Relaxed structures from a DFT study of the reaction Si3H8(g) + H* → Si2H5* + SiH4(g) (exchange with a surface group; the molecule's Si atom gives one of its own H atoms to the leaving group, and takes the surface's) at a surface Si atom on H-covered Si(001)-2×1

They can include metastable forms and reference structures, such as a clean host or a free molecule. Learned potentials proposed many of the starting structures, and made any amorphous part.

A slab (H56Si115), relaxed in r2SCAN+rVV10 with the first 64 atoms held:
171
Lattice="15.3748 0 0 0 15.3748 0 0 0 30" pbc="T T F"
H 1.922 0.789 6
H 5.766 0.789 6
H 9.609 0.789 6
H 13.453 0.789 6
H 1.922 3.055 6
H 5.766 3.055 6
H 9.609 3.055 6
H 13.453 3.055 6
H 1.922 4.633 6
H 5.766 4.633 6
H 9.609 4.633 6
H 13.453 4.633 6
H 1.922 6.899 6
H 5.766 6.899 6
H 9.609 6.899 6
H 13.453 6.899 6
H 1.922 8.476 6
H 5.766 8.476 6
H 9.609 8.476 6
H 13.453 8.476 6
H 1.922 10.742 6
H 5.766 10.742 6
H 9.609 10.742 6
H 13.453 10.742 6
H 1.922 12.32 6
H 5.766 12.32 6
H 9.609 12.32 6
H 13.453 12.32 6
H 1.922 14.586 6
H 5.766 14.586 6
H 9.609 14.586 6
H 13.453 14.586 6
Si 1.922 1.922 6.968
Si 5.766 1.922 6.968
Si 9.609 1.922 6.968
Si 13.453 1.922 6.968
Si 1.922 5.766 6.968
Si 5.766 5.766 6.968
Si 9.609 5.766 6.968
Si 13.453 5.766 6.968
Si 1.922 9.609 6.968
Si 5.766 9.609 6.968
Si 9.609 9.609 6.968
Si 13.453 9.609 6.968
Si 1.922 13.453 6.968
Si 5.766 13.453 6.968
Si 9.609 13.453 6.968
Si 13.453 13.453 6.968
Si 0 1.922 8.327
Si 3.844 1.922 8.327
Si 7.687 1.922 8.327
Si 11.531 1.922 8.327
Si 0 5.766 8.327
Si 3.844 5.766 8.327
Si 7.687 5.766 8.327
Si 11.531 5.766 8.327
Si 0 9.609 8.327
Si 3.844 9.609 8.327
Si 7.687 9.609 8.327
Si 11.531 9.609 8.327
Si 0 13.453 8.327
Si 3.844 13.453 8.327
Si 7.687 13.453 8.327
Si 11.531 13.453 8.327
Si 3.878 0 9.685
Si 7.653 0 9.685
Si 11.562 0.001 9.682
Si 15.343 0.001 9.682
Si 3.877 3.844 9.684
Si 7.655 3.844 9.684
Si 11.564 3.844 9.684
Si 15.342 3.844 9.683
Si 3.878 7.687 9.685
Si 7.654 7.687 9.685
Si 11.562 7.686 9.682
Si 15.342 7.686 9.682
Si 3.877 11.531 9.686
Si 7.654 11.531 9.685
Si 11.563 11.531 9.684
Si 15.343 11.531 9.684
Si 1.922 0 10.957
Si 9.608 0 10.958
Si 1.921 3.844 10.957
Si 9.609 3.844 10.958
Si 1.921 7.685 10.955
Si 9.609 7.687 10.958
Si 1.923 11.532 10.96
Si 9.608 11.531 10.961
Si 13.453 0.004 11.119
Si 5.766 3.844 11.127
Si 13.453 3.844 11.125
Si 5.766 7.689 11.13
Si 13.453 7.683 11.119
Si 5.766 11.531 11.13
Si 13.453 11.531 11.123
Si 5.766 15.372 11.131
Si 1.92 1.922 12.272
Si 9.609 1.922 12.274
Si 1.922 5.765 12.274
Si 9.609 5.766 12.274
Si 1.92 9.606 12.27
Si 9.608 9.608 12.275
Si 1.923 13.455 12.276
Si 9.608 13.455 12.275
Si 5.767 1.921 12.528
Si 13.453 1.922 12.526
Si 5.766 5.766 12.53
Si 13.453 5.765 12.526
Si 5.767 9.612 12.534
Si 13.452 9.603 12.516
Si 5.767 13.45 12.537
Si 13.453 13.459 12.517
Si 0.109 1.922 13.767
Si 3.733 1.923 13.763
Si 7.798 1.921 13.769
Si 11.423 1.923 13.766
Si 0.108 5.765 13.767
Si 3.734 5.765 13.769
Si 7.798 5.766 13.77
Si 11.423 5.765 13.767
Si 0.102 9.602 13.757
Si 3.731 9.604 13.766
Si 7.8 9.608 13.777
Si 11.429 9.603 13.759
Si 0.103 13.46 13.76
Si 3.733 13.454 13.777
Si 7.8 13.454 13.778
Si 11.429 13.459 13.758
Si 0.715 0.001 14.989
Si 3.122 0.005 14.986
Si 8.411 0.003 14.993
Si 10.819 0.001 14.986
Si 0.717 3.843 14.987
Si 3.125 3.842 14.987
Si 8.407 3.844 14.988
Si 10.815 3.844 14.987
Si 0.715 7.688 14.986
Si 3.123 7.686 14.99
Si 8.409 7.686 14.993
Si 10.818 7.687 14.987
Si 0.687 11.53 14.971
Si 3.086 11.525 14.963
Si 8.443 11.531 14.977
Si 10.843 11.532 14.972
H 5.762 9.884 16.308
H 5.724 13.281 16.309
H 0.179 -0.001 16.383
H 3.665 0.027 16.377
H 7.88 0.009 16.388
H 11.359 0 16.378
H 0.181 3.842 16.381
H 3.662 3.84 16.38
H 7.872 3.842 16.382
H 11.352 3.843 16.38
H 0.181 7.692 16.381
H 3.656 7.686 16.384
H 7.878 7.682 16.388
H 11.356 7.689 16.38
H 0.165 11.529 16.37
H 3.568 11.507 16.375
H 7.966 11.532 16.392
H 11.368 11.534 16.37
Si 5.708 10.413 17.698
Si 5.699 12.764 17.708
H 2.578 13.327 18.091
H 4.478 9.882 18.343
H 6.888 9.894 18.439
H 6.932 13.258 18.384
Si 3.83 13.602 18.844
H 3.94 15.067 19.061
H 3.736 12.936 20.169

A slab (H56Si115), relaxed in r2SCAN+rVV10 with the first 64 atoms held:
171
Lattice="15.3748 0 0 0 15.3748 0 0 0 30" pbc="T T F"
H 1.922 0.789 6
H 5.766 0.789 6
H 9.609 0.789 6
H 13.453 0.789 6
H 1.922 3.055 6
H 5.766 3.055 6
H 9.609 3.055 6
H 13.453 3.055 6
H 1.922 4.633 6
H 5.766 4.633 6
H 9.609 4.633 6
H 13.453 4.633 6
H 1.922 6.899 6
H 5.766 6.899 6
H 9.609 6.899 6
H 13.453 6.899 6
H 1.922 8.476 6
H 5.766 8.476 6
H 9.609 8.476 6
H 13.453 8.476 6
H 1.922 10.742 6
H 5.766 10.742 6
H 9.609 10.742 6
H 13.453 10.742 6
H 1.922 12.32 6
H 5.766 12.32 6
H 9.609 12.32 6
H 13.453 12.32 6
H 1.922 14.586 6
H 5.766 14.586 6
H 9.609 14.586 6
H 13.453 14.586 6
Si 1.922 1.922 6.968
Si 5.766 1.922 6.968
Si 9.609 1.922 6.968
Si 13.453 1.922 6.968
Si 1.922 5.766 6.968
Si 5.766 5.766 6.968
Si 9.609 5.766 6.968
Si 13.453 5.766 6.968
Si 1.922 9.609 6.968
Si 5.766 9.609 6.968
Si 9.609 9.609 6.968
Si 13.453 9.609 6.968
Si 1.922 13.453 6.968
Si 5.766 13.453 6.968
Si 9.609 13.453 6.968
Si 13.453 13.453 6.968
Si 0 1.922 8.327
Si 3.844 1.922 8.327
Si 7.687 1.922 8.327
Si 11.531 1.922 8.327
Si 0 5.766 8.327
Si 3.844 5.766 8.327
Si 7.687 5.766 8.327
Si 11.531 5.766 8.327
Si 0 9.609 8.327
Si 3.844 9.609 8.327
Si 7.687 9.609 8.327
Si 11.531 9.609 8.327
Si 0 13.453 8.327
Si 3.844 13.453 8.327
Si 7.687 13.453 8.327
Si 11.531 13.453 8.327
Si 3.877 0 9.684
Si 7.654 0 9.685
Si 11.565 -0.001 9.683
Si 15.344 0 9.684
Si 3.877 3.844 9.685
Si 7.654 3.843 9.685
Si 11.563 3.844 9.684
Si 15.343 3.844 9.684
Si 3.876 7.687 9.684
Si 7.654 7.687 9.684
Si 11.564 7.687 9.683
Si 15.342 7.688 9.684
Si 3.877 11.531 9.684
Si 7.654 11.531 9.685
Si 11.564 11.531 9.683
Si 15.342 11.531 9.683
Si 1.923 0.001 10.96
Si 1.923 3.843 10.96
Si 9.609 3.844 10.959
Si 1.922 7.688 10.957
Si 9.609 7.688 10.957
Si 1.922 11.53 10.957
Si 9.61 11.531 10.958
Si 9.61 15.373 10.956
Si 5.764 0 11.128
Si 13.454 -0.001 11.124
Si 5.765 3.842 11.128
Si 13.453 3.845 11.124
Si 5.765 7.688 11.126
Si 13.453 7.688 11.125
Si 5.765 11.532 11.127
Si 13.453 11.529 11.124
Si 1.927 1.922 12.279
Si 9.612 1.919 12.27
Si 1.921 5.767 12.273
Si 9.609 5.768 12.274
Si 1.922 9.609 12.274
Si 9.61 9.61 12.272
Si 1.921 13.452 12.272
Si 9.609 13.453 12.274
Si 5.762 1.92 12.533
Si 13.455 1.923 12.522
Si 5.764 5.765 12.527
Si 13.453 5.767 12.526
Si 5.765 9.61 12.527
Si 13.453 9.609 12.527
Si 5.765 13.454 12.53
Si 13.452 13.45 12.523
Si 0.107 1.923 13.764
Si 3.735 1.922 13.783
Si 7.798 1.914 13.762
Si 11.427 1.921 13.762
Si 0.108 5.767 13.766
Si 3.733 5.767 13.767
Si 7.794 5.771 13.767
Si 11.423 5.769 13.767
Si 0.109 9.609 13.767
Si 3.734 9.609 13.769
Si 7.797 9.61 13.764
Si 11.421 9.608 13.768
Si 0.106 13.45 13.763
Si 3.732 13.451 13.766
Si 7.798 13.453 13.771
Si 11.424 13.45 13.765
Si 8.42 0 14.986
Si 10.825 0 14.983
Si 0.713 3.845 14.986
Si 8.418 3.84 14.959
Si 10.822 3.843 14.982
Si 3.12 3.85 14.991
Si 0.718 7.687 14.987
Si 3.127 7.687 14.989
Si 8.403 7.692 14.989
Si 10.812 7.688 14.99
Si 0.716 11.531 14.986
Si 3.124 11.531 14.988
Si 8.406 11.53 14.987
Si 10.815 11.531 14.987
Si 0.706 15.373 14.981
Si 3.111 15.369 14.986
H 5.738 1.869 16.349
H 11.359 0.002 16.377
H 0.176 3.846 16.379
H 7.885 3.824 16.352
H 11.343 3.841 16.381
H 3.646 3.872 16.387
H 0.181 7.687 16.381
H 3.663 7.686 16.383
H 7.863 7.707 16.379
H 11.347 7.687 16.384
H 0.179 11.531 16.38
H 3.66 11.533 16.382
H 7.87 11.527 16.381
H 11.351 11.531 16.38
H 3.623 15.346 16.388
H 0.172 15.372 16.376
H 7.903 15.372 16.387
H 6.148 5.373 17.523
Si 5.686 1.596 17.812
H 5.8 0.131 18.028
H 4.364 2.046 18.321
H 8.388 5.741 18.335
H 8.712 2.346 18.398
Si 7.09 5.084 18.636
Si 7.381 2.77 18.912
H 6.532 5.679 19.879
H 7.33 2.435 20.362

A slab (H56Si115), relaxed in r2SCAN+rVV10 with the first 64 atoms held:
171
Lattice="15.3748 0 0 0 15.3748 0 0 0 30" pbc="T T F"
H 1.922 0.789 6
H 5.766 0.789 6
H 9.609 0.789 6
H 13.453 0.789 6
H 1.922 3.055 6
H 5.766 3.055 6
H 9.609 3.055 6
H 13.453 3.055 6
H 1.922 4.633 6
H 5.766 4.633 6
H 9.609 4.633 6
H 13.453 4.633 6
H 1.922 6.899 6
H 5.766 6.899 6
H 9.609 6.899 6
H 13.453 6.899 6
H 1.922 8.476 6
H 5.766 8.476 6
H 9.609 8.476 6
H 13.453 8.476 6
H 1.922 10.742 6
H 5.766 10.742 6
H 9.609 10.742 6
H 13.453 10.742 6
H 1.922 12.32 6
H 5.766 12.32 6
H 9.609 12.32 6
H 13.453 12.32 6
H 1.922 14.586 6
H 5.766 14.586 6
H 9.609 14.586 6
H 13.453 14.586 6
Si 1.922 1.922 6.968
Si 5.766 1.922 6.968
Si 9.609 1.922 6.968
Si 13.453 1.922 6.968
Si 1.922 5.766 6.968
Si 5.766 5.766 6.968
Si 9.609 5.766 6.968
Si 13.453 5.766 6.968
Si 1.922 9.609 6.968
Si 5.766 9.609 6.968
Si 9.609 9.609 6.968
Si 13.453 9.609 6.968
Si 1.922 13.453 6.968
Si 5.766 13.453 6.968
Si 9.609 13.453 6.968
Si 13.453 13.453 6.968
Si 0 1.922 8.327
Si 3.844 1.922 8.327
Si 7.687 1.922 8.327
Si 11.531 1.922 8.327
Si 0 5.766 8.327
Si 3.844 5.766 8.327
Si 7.687 5.766 8.327
Si 11.531 5.766 8.327
Si 0 9.609 8.327
Si 3.844 9.609 8.327
Si 7.687 9.609 8.327
Si 11.531 9.609 8.327
Si 0 13.453 8.327
Si 3.844 13.453 8.327
Si 7.687 13.453 8.327
Si 11.531 13.453 8.327
Si 3.875 -0.001 9.682
Si 7.654 0 9.683
Si 11.567 -0.002 9.681
Si 15.343 0 9.684
Si 3.876 3.845 9.685
Si 7.654 3.845 9.686
Si 11.562 3.845 9.686
Si 15.341 3.844 9.685
Si 3.877 7.686 9.685
Si 7.654 7.686 9.685
Si 11.563 7.686 9.685
Si 15.342 7.687 9.685
Si 3.875 11.532 9.683
Si 7.655 11.532 9.683
Si 11.567 11.532 9.682
Si 15.342 11.531 9.684
Si 1.922 0 10.959
Si 1.922 3.845 10.96
Si 9.608 3.849 10.963
Si 1.922 7.687 10.959
Si 9.608 7.684 10.961
Si 1.922 11.531 10.959
Si 9.613 11.535 10.953
Si 9.612 15.37 10.951
Si 13.454 -0.001 11.124
Si 5.765 3.847 11.128
Si 13.451 3.845 11.128
Si 5.765 7.684 11.128
Si 13.452 7.687 11.127
Si 5.763 11.532 11.123
Si 13.454 11.532 11.126
Si 5.763 15.373 11.122
Si 1.922 1.922 12.275
Si 9.615 1.917 12.262
Si 1.923 5.766 12.278
Si 9.602 5.768 12.291
Si 1.922 9.609 12.275
Si 9.615 9.613 12.263
Si 1.922 13.453 12.274
Si 9.611 13.453 12.274
Si 5.76 1.92 12.52
Si 13.454 1.92 12.525
Si 5.766 5.765 12.539
Si 13.448 5.767 12.532
Si 5.762 9.611 12.521
Si 13.454 9.61 12.526
Si 5.765 13.453 12.526
Si 13.452 13.453 12.529
Si 7.797 1.91 13.742
Si 7.798 9.617 13.745
Si 0.108 1.921 13.766
Si 3.734 1.923 13.77
Si 11.423 1.918 13.762
Si 0.107 5.767 13.768
Si 3.733 5.766 13.777
Si 7.79 5.769 13.796
Si 11.419 5.768 13.781
Si 0.109 9.61 13.767
Si 3.735 9.609 13.769
Si 11.422 9.611 13.763
Si 0.11 13.453 13.768
Si 3.734 13.453 13.767
Si 7.796 13.452 13.765
Si 11.422 13.454 13.771
Si 0.718 0 14.988
Si 3.126 0 14.988
Si 8.402 0.001 14.981
Si 10.81 0.003 14.989
Si 0.712 3.843 14.986
Si 3.119 3.843 14.991
Si 8.412 3.817 14.966
Si 10.818 3.834 14.987
Si 0.716 7.688 14.988
Si 3.124 7.689 14.993
Si 8.403 7.714 14.984
Si 10.811 7.698 14.994
Si 0.718 11.531 14.987
Si 3.126 11.531 14.987
Si 8.403 11.528 14.981
Si 10.811 11.53 14.986
H 0.182 0.001 16.381
H 3.662 0 16.382
H 7.856 0.008 16.37
H 11.339 0.016 16.386
H 7.875 3.729 16.358
H 0.176 3.842 16.379
H 3.643 3.838 16.389
H 11.344 3.819 16.385
H 0.179 7.689 16.381
H 3.654 7.695 16.389
H 11.345 7.711 16.388
H 7.852 7.793 16.369
H 0.183 11.53 16.381
H 3.662 11.532 16.381
H 7.863 11.516 16.373
H 11.344 11.526 16.38
H 5.983 5.765 16.472
H 9.375 5.807 17.215
Si 6.264 5.425 17.894
H 5.82 4.026 18.128
Si 8.542 5.634 18.437
H 9.133 2.539 18.635
H 5.446 6.318 18.757
H 8.754 6.836 19.289
Si 9.275 3.707 19.542
H 10.698 3.816 19.952
H 8.447 3.465 20.751

A slab (H52Si114), relaxed in r2SCAN+rVV10 with the first 64 atoms held:
166
Lattice="15.3748 0 0 0 15.3748 0 0 0 30" pbc="T T F"
H 1.922 0.789 6
H 5.766 0.789 6
H 9.609 0.789 6
H 13.453 0.789 6
H 1.922 3.055 6
H 5.766 3.055 6
H 9.609 3.055 6
H 13.453 3.055 6
H 1.922 4.633 6
H 5.766 4.633 6
H 9.609 4.633 6
H 13.453 4.633 6
H 1.922 6.899 6
H 5.766 6.899 6
H 9.609 6.899 6
H 13.453 6.899 6
H 1.922 8.476 6
H 5.766 8.476 6
H 9.609 8.476 6
H 13.453 8.476 6
H 1.922 10.742 6
H 5.766 10.742 6
H 9.609 10.742 6
H 13.453 10.742 6
H 1.922 12.32 6
H 5.766 12.32 6
H 9.609 12.32 6
H 13.453 12.32 6
H 1.922 14.586 6
H 5.766 14.586 6
H 9.609 14.586 6
H 13.453 14.586 6
Si 1.922 1.922 6.968
Si 5.766 1.922 6.968
Si 9.609 1.922 6.968
Si 13.453 1.922 6.968
Si 1.922 5.766 6.968
Si 5.766 5.766 6.968
Si 9.609 5.766 6.968
Si 13.453 5.766 6.968
Si 1.922 9.609 6.968
Si 5.766 9.609 6.968
Si 9.609 9.609 6.968
Si 13.453 9.609 6.968
Si 1.922 13.453 6.968
Si 5.766 13.453 6.968
Si 9.609 13.453 6.968
Si 13.453 13.453 6.968
Si 0 1.922 8.327
Si 3.844 1.922 8.327
Si 7.687 1.922 8.327
Si 11.531 1.922 8.327
Si 0 5.766 8.327
Si 3.844 5.766 8.327
Si 7.687 5.766 8.327
Si 11.531 5.766 8.327
Si 0 9.609 8.327
Si 3.844 9.609 8.327
Si 7.687 9.609 8.327
Si 11.531 9.609 8.327
Si 0 13.453 8.327
Si 3.844 13.453 8.327
Si 7.687 13.453 8.327
Si 11.531 13.453 8.327
Si 3.876 0 9.684
Si 7.654 0 9.684
Si 11.564 0 9.683
Si 15.342 0 9.683
Si 3.877 3.844 9.685
Si 7.654 3.844 9.685
Si 11.563 3.844 9.684
Si 15.342 3.844 9.685
Si 3.877 7.687 9.685
Si 7.653 7.687 9.685
Si 11.564 7.687 9.683
Si 15.343 7.687 9.685
Si 3.877 11.531 9.684
Si 7.655 11.531 9.684
Si 11.566 11.532 9.682
Si 15.342 11.531 9.683
Si 1.921 -0.001 10.957
Si 9.609 0.001 10.957
Si 1.922 3.845 10.96
Si 9.608 3.846 10.96
Si 1.923 7.685 10.96
Si 9.609 7.687 10.957
Si 1.922 11.531 10.957
Si 9.612 11.534 10.954
Si 5.765 0 11.126
Si 5.765 3.846 11.13
Si 13.452 3.844 11.125
Si 5.765 7.684 11.129
Si 13.453 7.688 11.124
Si 5.766 11.531 11.126
Si 13.453 11.531 11.125
Si 13.452 15.373 11.123
Si 1.92 1.921 12.272
Si 9.609 1.922 12.272
Si 1.925 5.765 12.28
Si 9.606 5.768 12.278
Si 1.922 9.609 12.272
Si 9.614 9.612 12.266
Si 1.922 13.452 12.274
Si 9.61 13.454 12.272
Si 5.764 1.922 12.528
Si 13.451 1.92 12.523
Si 5.764 5.765 12.538
Si 13.451 5.768 12.525
Si 5.767 9.608 12.527
Si 13.453 9.61 12.526
Si 5.765 13.453 12.527
Si 13.453 13.453 12.526
Si 0.105 1.918 13.763
Si 3.73 1.921 13.767
Si 7.797 1.92 13.766
Si 11.423 1.92 13.764
Si 0.106 5.766 13.766
Si 3.733 5.762 13.784
Si 7.798 5.772 13.778
Si 11.422 5.768 13.767
Si 0.109 9.61 13.765
Si 3.735 9.61 13.766
Si 7.805 9.607 13.756
Si 11.421 9.61 13.765
Si 0.109 13.452 13.767
Si 3.734 13.452 13.768
Si 7.797 13.453 13.765
Si 11.422 13.453 13.766
Si 0.716 -0.001 14.986
Si 3.124 -0.001 14.987
Si 8.406 -0.001 14.986
Si 10.814 0 14.986
Si 0.704 3.841 14.982
Si 3.109 3.835 14.992
Si 8.414 3.841 14.982
Si 10.82 3.843 14.983
Si 0.713 7.689 14.986
Si 3.121 7.693 14.988
Si 8.399 7.696 15.01
Si 10.81 7.69 14.986
Si 0.718 11.53 14.986
Si 3.126 11.53 14.987
Si 8.405 11.529 14.981
Si 10.813 11.531 14.985
H 0.179 0 16.379
H 3.659 0.001 16.381
H 11.35 0.001 16.38
H 0.167 3.839 16.376
H 3.62 3.811 16.393
H 7.896 3.828 16.381
H 11.351 3.843 16.378
H 5.528 5.507 16.391
H 0.179 7.69 16.38
H 3.649 7.713 16.385
H 11.348 7.693 16.379
H 0.182 11.529 16.38
H 3.663 11.528 16.38
H 7.871 11.532 16.375
H 11.347 11.529 16.379
H 7.87 15.373 16.38
Si 7.497 7.845 17.179
H 6.728 9.118 17.257
Si 6.067 6.055 17.665
H 8.586 7.922 18.192
H 6.792 4.97 18.372
H 4.927 6.496 18.509
